Relaxed structures: InOCl on GaS

In the stack, the two sheets are strained by up to about 3% to share a cell.

The stack (Cl12Ga16In12O12S16), relaxed in r2SCAN+rVV10:
68
Lattice="7.104 0 0 -3.552 12.3176 0 0 0 27.5413" pbc="T T F"
S 0.001 2.053 6.996
S 3.553 2.053 6.996
S 1.776 5.13 6.993
S 5.328 5.13 6.993
S 0.001 8.212 6.995
S 3.553 8.212 6.995
S -1.776 11.29 6.993
S 1.776 11.29 6.993
Ga 0.001 0.001 8.081
Ga 3.553 0.001 8.081
Ga 1.778 3.08 8.082
Ga 5.33 3.08 8.082
Ga 0.001 6.16 8.08
Ga 3.553 6.16 8.08
Ga -1.774 9.238 8.081
Ga 1.778 9.238 8.081
Ga -0.001 0.003 10.518
Ga 3.551 0.003 10.518
Ga 1.776 3.08 10.518
Ga 5.328 3.08 10.518
Ga -0.001 6.163 10.512
Ga 3.551 6.163 10.512
Ga -1.776 9.238 10.514
Ga 1.776 9.238 10.514
S 0.001 2.055 11.612
S 3.553 2.055 11.612
S 1.772 5.137 11.591
S 5.324 5.137 11.591
S 0.003 8.212 11.601
S 3.555 8.212 11.601
S -1.779 11.284 11.598
S 1.773 11.284 11.598
Cl 2.088 0.175 14.942
Cl 5.64 0.175 14.942
Cl 2.09 4.268 14.947
Cl 5.642 4.268 14.947
Cl -1.472 8.382 14.936
Cl 2.08 8.382 14.936
In 0.309 0.171 16.745
In 3.861 0.171 16.745
In 0.31 4.275 16.746
In 3.862 4.275 16.746
In 0.309 8.381 16.742
In 3.861 8.381 16.742
O 0.31 2.222 17.365
O 3.862 2.222 17.365
O 0.31 6.329 17.363
O 3.862 6.329 17.363
O 0.309 10.434 17.362
O 3.861 10.434 17.362
O 2.086 0.169 18.108
O 5.638 0.169 18.108
O 2.086 4.276 18.11
O 5.638 4.276 18.11
O -1.465 8.382 18.107
O 2.087 8.382 18.107
In 2.086 2.221 18.727
In 5.638 2.221 18.727
In -1.466 6.329 18.728
In 2.086 6.329 18.728
In -1.466 10.435 18.727
In 2.086 10.435 18.727
Cl 0.311 2.223 20.53
Cl 3.863 2.223 20.53
Cl 0.31 6.328 20.53
Cl 3.862 6.328 20.53
Cl 0.31 10.433 20.529
Cl 3.862 10.433 20.529
